Relaxed structures from a DFT study of interstitial Cu at the prismatic stacking fault on (11-20) in ZnO (P63mc)

They can include metastable forms and reference structures, such as a clean host or a free molecule. Learned potentials proposed many of the starting structures, and made any amorphous part.

A guest at one site (CuO120Zn120, charge +1), relaxed in r2SCAN:
241
Lattice="10.4233 0 0 0 11.2085 0 -2.6058 0 24.4823" pbc="T T T"
Zn 0.017 0.93 0.681
O 3.252 0.929 0.691
Zn 5.229 0.931 0.69
O 8.463 0.929 0.692
O 0.646 4.671 0.697
Zn 2.623 4.669 0.697
O 5.858 4.67 0.701
Zn 7.835 4.668 0.697
Zn 0.017 6.537 0.691
O 3.252 6.535 0.696
Zn 5.23 6.536 0.694
O 8.463 6.535 0.698
O 0.646 10.272 0.696
Zn 2.623 10.271 0.693
O 5.857 10.273 0.699
Zn 7.835 10.271 0.695
O 0.644 1.866 2.299
Zn 2.621 1.864 2.301
O 5.854 1.864 2.312
Zn 7.83 1.864 2.302
Zn 0.014 3.731 2.303
O 3.249 3.73 2.314
Zn 5.227 3.731 2.309
O 8.46 3.73 2.318
O 0.642 7.467 2.316
Zn 2.62 7.467 2.307
O 5.854 7.467 2.317
Zn 7.831 7.466 2.31
Zn 0.013 9.333 2.302
O 3.248 9.333 2.311
Zn 5.226 9.334 2.307
O 8.459 9.334 2.315
Zn 0.006 0.919 3.892
O 3.244 0.923 3.921
Zn 5.221 0.923 3.915
O 8.453 0.924 3.924
O 0.638 4.663 3.93
Zn 2.616 4.664 3.921
O 5.85 4.662 3.936
Zn 7.827 4.663 3.926
Zn 0.008 6.528 3.919
O 3.243 6.53 3.93
Zn 5.221 6.529 3.922
O 8.455 6.53 3.935
O 0.636 10.262 3.932
Zn 2.615 10.266 3.919
O 5.848 10.265 3.934
Zn 7.824 10.265 3.924
O 0.634 1.856 5.514
Zn 2.612 1.861 5.524
O 5.839 1.855 5.545
Zn 7.814 1.861 5.526
Zn 0.002 3.719 5.525
O 3.236 3.728 5.548
Zn 5.214 3.722 5.539
Zn 2.61 7.465 5.535
Zn 7.816 7.465 5.539
Zn -0.002 9.315 5.527
O 3.235 9.331 5.547
Zn 5.213 9.327 5.537
O 8.449 3.728 5.558
O 0.631 7.453 5.555
O 5.84 7.46 5.552
O 8.445 9.332 5.554
Zn -0.015 0.883 7.071
Zn 5.201 0.908 7.139
Zn 2.607 4.669 7.146
Zn -0.013 6.507 7.142
Zn 5.206 6.517 7.148
Zn 2.596 10.27 7.144
O 3.226 0.924 7.151
O 8.437 0.925 7.154
O 0.627 4.647 7.164
O 5.833 4.652 7.17
Zn 7.804 4.671 7.153
O 3.229 6.533 7.164
O 8.439 6.534 7.17
O 0.617 10.229 7.173
O 5.832 10.252 7.171
Zn 7.807 10.265 7.159
O 0.625 1.823 8.696
Zn 7.792 1.879 8.749
Zn -0.021 3.696 8.73
Zn 2.609 1.862 8.763
O 5.826 1.853 8.765
O 3.23 3.734 8.778
Zn 5.213 3.723 8.789
O 8.441 3.743 8.797
O 0.626 7.398 8.803
Zn 2.608 7.461 8.777
O 5.833 7.451 8.78
Zn 7.807 7.46 8.785
Zn -0.005 9.264 8.766
O 3.215 9.331 8.776
Zn 5.194 9.315 8.777
O 8.448 9.328 8.791
Zn -0.098 0.78 10.155
O 8.41 0.955 10.348
O 3.258 0.979 10.365
Zn 5.234 0.957 10.362
Zn 2.697 4.63 10.388
O 5.849 4.607 10.4
Zn 7.821 4.63 10.398
Zn -0.006 6.583 10.412
O 3.235 6.586 10.391
Zn 5.215 6.571 10.376
O 8.465 6.587 10.398
O 0.645 10.178 10.389
Zn 2.639 10.235 10.37
O 5.826 10.191 10.392
Zn 7.782 10.2 10.38
O 0.67 4.456 10.461
Cu 0.737 2.803 11.321
O 5.849 0.998 12.242
Zn 7.821 0.976 12.243
O 0.67 1.149 12.18
O 5.826 6.623 12.25
Zn -0.006 10.231 12.229
O 8.465 10.227 12.243
Zn 2.697 0.976 12.254
O 3.258 4.626 12.277
Zn 5.235 4.649 12.279
O 8.41 4.65 12.293
O 0.645 6.636 12.252
Zn 2.639 6.579 12.272
Zn 7.782 6.614 12.261
O 3.235 10.228 12.251
Zn 5.215 10.243 12.266
Zn -0.098 4.826 12.487
O 8.441 1.863 13.844
O 0.626 9.416 13.838
Zn -0.021 1.909 13.911
O 3.23 1.871 13.864
Zn 5.213 1.882 13.853
Zn 2.609 3.743 13.879
Zn 7.792 3.727 13.892
O 0.625 3.783 13.945
O 5.826 3.752 13.877
Zn -0.005 7.549 13.876
O 3.215 7.483 13.866
Zn 5.194 7.499 13.864
O 8.448 7.486 13.851
Zn 2.608 9.353 13.865
O 5.833 9.363 13.862
Zn 7.807 9.354 13.856
Zn 2.607 0.937 15.496
Zn 7.804 0.934 15.488
O 0.628 0.958 15.477
O 5.833 0.954 15.472
O 3.226 4.682 15.491
Zn 5.201 4.697 15.503
O 8.437 4.681 15.487
Zn 2.596 6.544 15.498
Zn 7.807 6.548 15.483
O 0.617 6.585 15.468
O 5.832 6.561 15.47
Zn -0.013 10.307 15.499
O 3.229 10.281 15.478
Zn 5.206 10.297 15.493
O 8.439 10.28 15.471
Zn -0.015 4.722 15.57
Zn 0.002 1.886 17.116
O 3.236 1.878 17.094
Zn 5.214 1.883 17.103
O 8.449 1.878 17.083
O 0.634 3.75 17.127
Zn 2.612 3.745 17.118
Zn 7.814 3.744 17.115
O 5.839 3.75 17.097
Zn -0.002 7.498 17.114
O 3.235 7.483 17.095
Zn 5.213 7.487 17.105
O 8.445 7.482 17.087
Zn 2.61 9.349 17.107
Zn 7.816 9.349 17.102
O 0.631 9.361 17.086
O 5.84 9.354 17.09
O 0.638 0.942 18.711
Zn 2.616 0.942 18.722
O 5.85 0.944 18.706
Zn 7.826 0.942 18.714
O -1.97 4.681 18.716
Zn 0.006 4.687 18.749
O 3.244 4.682 18.721
Zn 5.22 4.682 18.727
Zn 2.615 6.548 18.723
O 5.848 6.549 18.708
Zn 7.824 6.548 18.717
O 0.636 6.552 18.709
O -1.969 10.284 18.706
Zn 0.008 10.286 18.722
O 3.243 10.284 18.712
Zn 5.221 10.285 18.721
O -1.963 1.875 20.322
Zn 0.014 1.874 20.337
O 3.249 1.875 20.329
Zn 5.226 1.874 20.333
O 0.644 3.74 20.341
Zn 2.622 3.742 20.342
O 5.854 3.741 20.331
Zn 7.83 3.742 20.338
O -1.964 7.481 20.326
Zn 0.013 7.481 20.338
O 3.248 7.481 20.331
Zn 5.226 7.48 20.335
O 0.643 9.347 20.325
Zn 2.621 9.347 20.335
O 5.854 9.346 20.325
Zn 7.831 9.347 20.33
O 0.646 0.935 21.943
Zn 2.624 0.937 21.948
O 5.858 0.936 21.941
Zn 7.835 0.937 21.941
O -1.96 4.677 21.947
O 0.646 6.541 21.944
Zn 2.624 6.542 21.95
O 5.857 6.541 21.944
Zn 7.834 6.543 21.946
O -1.96 10.279 21.943
Zn 0.017 10.277 21.949
O 3.252 10.279 21.947
Zn 5.229 10.278 21.949
Zn 0.017 4.675 21.959
O 3.252 4.676 21.952
Zn 5.229 4.675 21.953
O -1.958 1.871 23.555
Zn 0.019 1.868 23.56
O 3.253 1.87 23.562
Zn 5.23 1.869 23.56
O 0.648 3.734 23.566
Zn 2.625 3.737 23.566
O 5.858 3.735 23.564
Zn 7.836 3.737 23.562
O -1.959 7.475 23.562
Zn 0.018 7.473 23.564
O 3.253 7.475 23.565
Zn 5.23 7.473 23.564
O 0.647 9.339 23.56
Zn 2.625 9.341 23.562
O 5.858 9.339 23.561
Zn 7.836 9.341 23.558

A guest at one site (CuO120Zn120, charge +1), relaxed in r2SCAN:
241
Lattice="10.4233 0 0 0 11.2085 0 -2.6058 0 24.4823" pbc="T T T"
Zn 0.015 0.927 0.679
O 3.249 0.925 0.688
Zn 5.226 0.927 0.685
O 8.46 0.926 0.688
O 0.643 4.667 0.687
Zn 2.621 4.664 0.686
O 5.855 4.665 0.695
Zn 7.832 4.665 0.688
Zn 0.015 6.533 0.693
O 3.249 6.53 0.698
Zn 5.227 6.532 0.694
O 8.461 6.532 0.7
O 0.644 10.269 0.69
Zn 2.621 10.267 0.689
O 5.855 10.269 0.695
Zn 7.832 10.268 0.686
O 0.638 1.861 2.303
Zn 2.616 1.859 2.296
O 5.849 1.86 2.309
Zn 7.825 1.862 2.294
Zn 0.008 3.728 2.289
O 3.245 3.725 2.307
Zn 5.222 3.727 2.302
O 8.454 3.729 2.314
O 0.638 7.465 2.32
Zn 2.617 7.464 2.308
O 5.851 7.464 2.319
Zn 7.829 7.465 2.311
Zn 0.01 9.331 2.294
O 3.245 9.33 2.309
Zn 5.223 9.331 2.302
O 8.456 9.332 2.308
Zn 0.002 0.921 3.902
O 3.234 0.921 3.921
Zn 5.211 0.92 3.911
O 8.448 0.928 3.921
O 0.634 4.666 3.91
Zn 2.612 4.663 3.911
O 5.841 4.661 3.93
Zn 7.817 4.67 3.916
Zn 0.006 6.531 3.928
O 3.237 6.529 3.934
Zn 5.215 6.529 3.925
O 8.451 6.533 3.941
O 0.632 10.263 3.923
Zn 2.61 10.262 3.917
O 5.844 10.263 3.931
Zn 7.821 10.267 3.912
O 0.615 1.868 5.531
Zn 2.595 1.862 5.52
O 5.83 1.857 5.541
Zn 7.803 1.885 5.507
Zn -0.015 3.734 5.497
O 3.228 3.726 5.539
Zn 5.204 3.726 5.533
Zn 2.597 7.452 5.544
Zn 0.002 9.305 5.51
O 3.23 9.317 5.54
Zn 5.205 9.312 5.525
O 8.448 9.326 5.538
O 8.433 3.75 5.56
O 0.617 7.438 5.578
O 5.846 7.451 5.559
Zn 7.823 7.456 5.554
Zn -0.033 0.895 7.094
O 3.212 0.928 7.145
Zn 5.182 0.905 7.126
O 8.422 0.934 7.127
O 0.623 4.646 7.138
Zn 2.607 4.662 7.142
O 0.65 10.272 7.119
Zn 2.632 10.261 7.148
Zn 7.772 10.285 7.104
O 5.815 4.646 7.176
Zn 7.784 4.684 7.165
Zn -0.009 6.521 7.21
O 3.236 6.523 7.169
Zn 5.212 6.522 7.164
O 8.43 6.547 7.214
O 5.806 10.246 7.162
Zn -0.013 3.606 8.639
Zn 7.755 1.797 8.737
Zn -0.01 9.39 8.683
O 0.605 1.75 8.766
Zn 2.595 1.83 8.774
O 5.792 1.826 8.775
O 3.196 3.708 8.777
Zn 5.167 3.699 8.772
O 8.412 3.676 8.768
O 5.87 7.448 8.796
O 0.625 7.492 8.809
Zn 2.589 7.451 8.776
Zn 7.835 7.554 8.802
O 3.23 9.325 8.786
Zn 5.207 9.316 8.797
O 8.453 9.443 8.752
Cu -0.586 5.673 10.019
O 3.189 0.903 10.364
Zn 5.169 0.922 10.363
O 8.431 1.075 10.42
O 0.629 4.278 10.408
Zn 2.58 4.616 10.371
O 5.844 4.55 10.395
Zn 5.221 6.539 10.364
O 3.247 6.558 10.376
Zn 2.603 10.136 10.422
O 5.869 10.201 10.392
Zn 7.841 10.259 10.387
Zn -0.074 1.31 10.482
Zn 7.747 4.278 10.471
O 8.672 7.077 10.51
O 0.648 9.694 10.573
Zn 0.187 7.8 10.816
O 0.647 1.001 12.212
O 5.795 1.001 12.239
O 3.232 4.59 12.242
O 8.432 4.636 12.233
O 5.854 6.583 12.232
Zn 7.815 6.593 12.226
Zn 2.65 0.942 12.254
Zn 7.747 0.971 12.292
Zn 5.196 4.63 12.275
Zn 0.018 4.741 12.273
Zn 2.692 6.553 12.276
O 0.709 6.662 12.301
O 3.257 10.193 12.273
Zn 5.228 10.223 12.265
Zn -0.035 10.334 12.336
O 8.435 10.256 12.264
Zn -0.005 1.91 13.849
O 3.202 1.855 13.849
O 8.444 1.876 13.844
O 0.606 3.78 13.837
O 8.456 7.457 13.85
Zn 5.181 1.881 13.86
Zn 2.586 3.725 13.857
O 5.834 3.741 13.858
Zn 7.806 3.74 13.87
Zn 0.005 7.504 13.938
O 3.256 7.458 13.874
Zn 5.232 7.477 13.853
Zn 2.602 9.318 13.874
O 5.85 9.343 13.86
Zn 7.822 9.323 13.863
O 0.624 9.372 13.884
O 0.618 0.96 15.449
Zn 2.596 0.917 15.488
O 5.834 0.943 15.459
Zn 7.81 0.931 15.478
Zn -0.003 4.682 15.499
O 3.229 4.653 15.466
Zn 5.205 4.679 15.489
O 8.446 4.668 15.47
O 0.639 6.541 15.506
Zn 2.617 6.523 15.498
O 5.843 6.54 15.47
Zn 7.816 6.534 15.486
Zn -0.007 10.301 15.515
O 3.232 10.266 15.479
Zn 5.208 10.283 15.484
O 8.442 10.275 15.471
Zn 0.002 1.873 17.096
O 3.237 1.861 17.083
Zn 5.216 1.868 17.095
O 8.448 1.867 17.079
O 0.634 3.736 17.089
Zn 2.612 3.728 17.101
O 5.843 3.735 17.085
Zn 7.82 3.734 17.099
Zn 0.006 7.481 17.126
O 3.244 7.468 17.096
Zn 5.222 7.475 17.099
O 8.452 7.474 17.087
O 0.636 9.347 17.098
Zn 2.615 9.334 17.107
O 5.845 9.343 17.085
Zn 7.821 9.341 17.099
O 0.639 0.935 18.699
Zn 2.617 0.93 18.713
O 5.85 0.932 18.7
Zn 7.827 0.933 18.709
O -1.966 4.67 18.702
Zn 0.012 4.669 18.717
O 3.246 4.666 18.705
Zn 5.223 4.669 18.714
O 0.642 6.535 18.719
Zn 2.62 6.533 18.721
O 5.852 6.536 18.706
Zn 7.829 6.537 18.715
O -1.967 10.275 18.706
Zn 0.01 10.277 18.726
O 3.246 10.273 18.711
Zn 5.223 10.273 18.714
O -1.962 1.867 20.318
Zn 0.015 1.866 20.326
O 3.249 1.865 20.321
Zn 5.227 1.865 20.325
O 0.644 3.731 20.323
Zn 2.622 3.732 20.329
O 5.856 3.732 20.322
Zn 7.833 3.734 20.325
O -1.962 7.471 20.325
Zn 0.015 7.47 20.34
O 3.251 7.469 20.329
Zn 5.229 7.469 20.331
O 0.644 9.336 20.328
Zn 2.622 9.336 20.332
O 5.855 9.336 20.322
Zn 7.832 9.338 20.328
O 0.646 0.929 21.936
Zn 2.624 0.93 21.94
O 5.857 0.929 21.936
Zn 7.835 0.931 21.937
O -1.96 4.668 21.937
Zn 0.018 4.666 21.943
O 3.252 4.667 21.941
Zn 5.23 4.666 21.942
O 0.647 6.532 21.947
Zn 2.624 6.534 21.948
O 5.858 6.533 21.943
Zn 7.835 6.535 21.945
O -1.96 10.272 21.94
Zn 0.017 10.271 21.947
O 3.252 10.272 21.944
Zn 5.229 10.27 21.942
O -1.96 1.865 23.552
Zn 0.017 1.863 23.553
O 3.251 1.864 23.557
Zn 5.229 1.863 23.552
O 0.646 3.729 23.557
Zn 2.624 3.731 23.557
O 5.857 3.73 23.558
Zn 7.834 3.732 23.551
O -1.961 7.468 23.562
Zn 0.017 7.466 23.563
O 3.252 7.467 23.564
Zn 5.23 7.466 23.561
O 0.646 9.332 23.559
Zn 2.624 9.334 23.558
O 5.857 9.333 23.556
Zn 7.834 9.335 23.553

A guest at one site (CuO120Zn120, charge +1), relaxed in r2SCAN:
241
Lattice="10.4233 0 0 0 11.2085 0 -2.6058 0 24.4823" pbc="T T T"
Zn 0.018 0.941 0.68
O 3.255 0.937 0.697
Zn 5.232 0.939 0.691
O 8.464 0.938 0.692
O 0.647 4.679 0.691
Zn 2.624 4.676 0.689
O 5.859 4.677 0.691
Zn 7.836 4.676 0.688
Zn 0.018 6.545 0.686
O 3.253 6.542 0.694
Zn 5.23 6.543 0.689
O 8.464 6.543 0.693
O 0.648 10.284 0.681
Zn 2.625 10.28 0.688
O 5.859 10.281 0.692
Zn 7.835 10.28 0.686
O 0.646 1.885 2.292
Zn 2.623 1.879 2.301
O 5.857 1.878 2.31
Zn 7.833 1.878 2.299
Zn 0.017 3.749 2.305
O 3.25 3.746 2.312
Zn 5.228 3.744 2.302
O 8.463 3.745 2.311
O 0.643 7.484 2.305
Zn 2.621 7.482 2.301
O 5.854 7.482 2.309
Zn 7.831 7.482 2.3
Zn 0.013 9.35 2.288
O 3.25 9.348 2.309
Zn 5.227 9.349 2.304
O 8.46 9.348 2.311
O 3.246 0.946 3.924
Zn 5.222 0.944 3.916
O 8.457 0.947 3.926
Zn 0.011 0.951 3.894
O 0.641 4.691 3.927
Zn 2.618 4.686 3.915
O 5.851 4.682 3.925
Zn 7.827 4.684 3.914
Zn 5.22 6.548 3.915
Zn 0.007 6.552 3.911
O 3.243 6.552 3.928
O 8.454 6.551 3.928
O 0.638 10.292 3.906
Zn 2.616 10.289 3.912
O 5.85 10.285 3.928
Zn 7.827 10.289 3.915
O 0.639 1.914 5.5
Zn 2.617 1.891 5.525
O 5.842 1.884 5.542
Zn 7.816 1.896 5.52
Zn 0.011 3.777 5.542
O 3.237 3.762 5.55
Zn 5.214 3.75 5.531
O 8.458 3.759 5.546
O 0.623 7.476 5.547
Zn 2.601 7.489 5.53
O 5.84 7.478 5.547
Zn 7.816 7.487 5.528
Zn -0.004 9.337 5.491
Zn 5.215 9.345 5.529
O 3.239 9.35 5.536
O 8.443 9.355 5.549
Zn 5.214 0.937 7.142
Zn -0.031 0.956 7.055
O 3.242 0.955 7.146
Zn 7.82 4.701 7.139
Zn 5.184 6.542 7.141
O 0.641 10.32 7.078
Zn 2.619 10.302 7.128
Zn 7.793 10.301 7.14
O 8.423 0.956 7.153
O 0.628 4.697 7.202
Zn 2.61 4.702 7.151
O 5.845 4.685 7.157
Zn -0.01 6.563 7.167
O 3.211 6.57 7.169
O 8.44 6.57 7.172
O 5.824 10.272 7.167
O 0.621 1.805 8.695
Zn 7.758 7.522 8.736
O 0.615 7.597 8.74
Zn 0.004 9.493 8.684
Zn 2.591 1.874 8.755
O 5.84 1.861 8.778
Zn 7.811 1.897 8.772
Zn 0.029 3.692 8.759
O 3.252 3.736 8.754
Zn 5.231 3.729 8.756
O 8.481 3.764 8.761
Zn 2.596 7.488 8.8
O 5.81 7.49 8.765
O 3.197 9.373 8.784
Zn 5.173 9.357 8.785
O 8.452 9.376 8.788
Zn -0.025 0.951 10.287
Zn 7.834 4.644 10.339
O 3.312 6.551 10.338
O 3.219 1.031 10.388
Zn 5.198 0.991 10.378
O 8.438 1.025 10.393
Zn 2.785 4.523 10.423
O 5.868 4.603 10.376
Zn 5.292 6.566 10.373
O 8.378 6.678 10.417
Zn -0.263 7.385 10.41
O 0.615 10.232 10.406
O 5.818 10.23 10.392
Zn 2.61 10.268 10.381
Zn 7.78 10.269 10.37
O 0.787 3.922 10.564
Cu 0.665 5.494 11.459
Zn -0.253 3.34 12.129
O 0.744 7.198 12.085
Zn 2.549 1.034 12.238
O 0.525 1.216 12.215
O 8.484 4.4 12.179
Zn 2.779 6.695 12.197
O 8.449 10.212 12.236
O 5.834 1.009 12.251
Zn 7.794 0.957 12.272
Zn 5.269 4.613 12.271
O 3.298 4.658 12.299
Zn 7.857 6.452 12.311
O 5.89 6.561 12.269
Zn -0.019 10.297 12.272
O 3.197 10.273 12.259
Zn 5.178 10.269 12.268
Zn 2.56 3.737 13.843
O 8.469 7.429 13.846
Zn 7.809 9.306 13.831
O 5.836 9.352 13.837
O 8.453 1.82 13.878
O 3.188 1.854 13.861
Zn 5.165 1.864 13.859
O 0.594 3.607 13.892
O 5.833 3.719 13.878
Zn 7.789 3.692 13.884
O 3.248 7.501 13.856
Zn 5.235 7.48 13.856
Zn 0.013 7.552 13.874
O 0.609 9.45 13.88
Zn 2.586 9.365 13.861
Zn -0.007 1.714 14.091
Zn -0.014 4.665 15.432
O 0.628 6.537 15.42
Zn 2.644 0.907 15.515
O 5.809 0.931 15.473
Zn 7.774 0.89 15.51
O 3.212 4.659 15.461
Zn 5.187 4.673 15.488
O 8.434 4.651 15.459
Zn 2.611 6.527 15.465
O 5.837 6.536 15.469
Zn 7.81 6.515 15.49
O 3.242 10.25 15.486
O 8.416 10.236 15.466
Zn 5.213 10.26 15.486
O 0.666 0.852 15.624
Zn -0.039 10.23 15.565
O 3.239 1.873 17.107
Zn 5.214 1.872 17.11
O 8.443 1.852 17.085
O 0.615 3.745 17.071
Zn 2.595 3.734 17.094
O 5.841 3.736 17.084
Zn 7.818 3.725 17.096
Zn 0.009 7.426 17.093
O 8.455 7.449 17.083
O 3.233 7.452 17.078
Zn 5.209 7.46 17.1
O 0.635 9.289 17.127
Zn 2.613 9.321 17.109
O 5.84 9.326 17.091
Zn 7.813 9.311 17.11
Zn -0.004 1.884 17.174
O 0.639 0.918 18.745
Zn 2.616 0.926 18.727
O 5.85 0.926 18.708
Zn 7.825 0.921 18.722
O -1.971 4.658 18.701
Zn 0.006 4.658 18.715
O 3.241 4.66 18.702
Zn 5.217 4.663 18.715
O 0.64 6.519 18.707
Zn 2.618 6.527 18.715
O 5.848 6.53 18.705
Zn 7.825 6.524 18.716
O -1.967 10.264 18.701
Zn 0.012 10.26 18.733
O 3.243 10.268 18.709
Zn 5.219 10.268 18.716
O -1.965 1.864 20.322
O 3.25 1.865 20.331
Zn 5.226 1.864 20.332
O 0.642 3.729 20.324
Zn 2.62 3.731 20.33
O 5.853 3.731 20.323
Zn 7.829 3.731 20.33
O -1.962 7.466 20.317
Zn 0.016 7.462 20.327
O 3.249 7.467 20.319
Zn 5.227 7.468 20.328
O 0.645 9.327 20.338
Zn 2.622 9.334 20.335
O 5.855 9.335 20.323
Zn 7.832 9.333 20.329
Zn 0.012 1.864 20.357
O 5.858 0.93 21.943
Zn 7.834 0.931 21.945
O -1.959 4.67 21.936
Zn 0.018 4.669 21.944
O 3.252 4.67 21.938
Zn 5.229 4.669 21.942
O 0.647 6.534 21.941
Zn 2.624 6.537 21.943
O 5.858 6.536 21.94
Zn 7.836 6.536 21.941
O -1.959 10.274 21.935
O 3.254 10.273 21.942
Zn 5.23 10.272 21.943
O 0.649 0.927 21.958
Zn 2.626 0.931 21.951
Zn 0.018 10.27 21.951
O -1.958 1.875 23.551
Zn 0.019 1.872 23.565
O 3.255 1.873 23.56
Zn 5.231 1.872 23.556
O 0.648 3.738 23.56
Zn 2.626 3.739 23.558
O 5.86 3.738 23.558
Zn 7.837 3.741 23.557
O -1.958 7.475 23.553
Zn 0.02 7.472 23.556
O 3.254 7.474 23.555
Zn 5.231 7.473 23.555
O 0.649 9.337 23.563
Zn 2.626 9.341 23.56
O 5.859 9.34 23.558
Zn 7.836 9.341 23.552
